Relaxed structures from a DFT study of the aqueous cleavage of the Sn-O bond of Sn(CH3)(OH)2-OSn(OH)2CH3 (a cluster model of a tin-oxo resist) by water; 3 further explicit waters, hydrolysis

They can include metastable forms and fragments. Learned potentials proposed many of the starting structures.

The reactants' complex (2 C, 18 H, 9 O and 2 Sn atoms, singlet), relaxed in B3LYP-D4 in a continuum of water:
31
pbc="F F F"
C -3.45 0.464 1.521
Sn -1.768 -0.496 0.655
O -1.856 -0.832 -1.329
O -1.355 -2.331 1.339
O -0.049 0.506 0.893
Sn 1.812 -0.192 1.07
C 2.777 0.204 2.918
O 1.412 -2.144 0.666
O 2.792 0.519 -0.511
O 0.348 -2.404 -1.886
O 1.46 -0.053 -2.856
O -0.877 1.46 -2.593
O -0.226 2.865 -0.368
H -3.539 1.457 1.061
H -3.277 0.545 2.602
H -4.338 -0.147 1.309
H -1.611 -0.018 -1.829
H -0.402 -2.5 1.171
H 3.76 -0.285 2.903
H 2.882 1.293 3.016
H 2.146 -0.203 3.719
H 2.107 -2.75 0.971
H 2.312 0.333 -1.359
H 0.776 -2.403 -0.999
H -0.503 -1.927 -1.729
H 1.112 -0.938 -2.59
H 0.664 0.523 -2.855
H -1.315 1.98 -3.284
H -0.701 2.085 -1.842
H -0.143 2.029 0.168
H -0.947 3.361 0.048

The products' complex (2 C, 18 H, 9 O and 2 Sn atoms, singlet), relaxed in B3LYP-D4 in a continuum of water:
31
pbc="F F F"
C -4.162 -0.38 0.824
Sn -2.281 0.092 -0.039
O -2.348 1.047 -1.817
O -1.166 1.379 1.013
O -1.07 -1.469 -0.405
Sn 2.393 -0.007 0.326
C 4.028 0.631 1.52
O 1.23 1.527 -0.264
O 2.889 -1.026 -1.314
O 0.198 1.213 -2.805
O 1.107 -1.289 1.205
O -0.249 0.075 3.217
O 0.47 -1.549 -2.599
H -4.696 -1.039 0.126
H -3.976 -0.889 1.779
H -4.711 0.558 0.976
H -3.041 0.706 -2.405
H -0.282 1.496 0.566
H 3.619 1.156 2.394
H 4.651 1.305 0.917
H 4.595 -0.257 1.828
H 0.915 1.419 -1.199
H 2.082 -1.283 -1.82
H 0.374 0.255 -2.926
H -0.751 1.225 -2.53
H 0.303 0.673 3.742
H 0.709 -0.881 2.012
H -0.62 0.636 2.487
H -0.289 -1.45 0.214
H -0.179 -1.579 -1.842
H 0.255 -2.294 -3.179
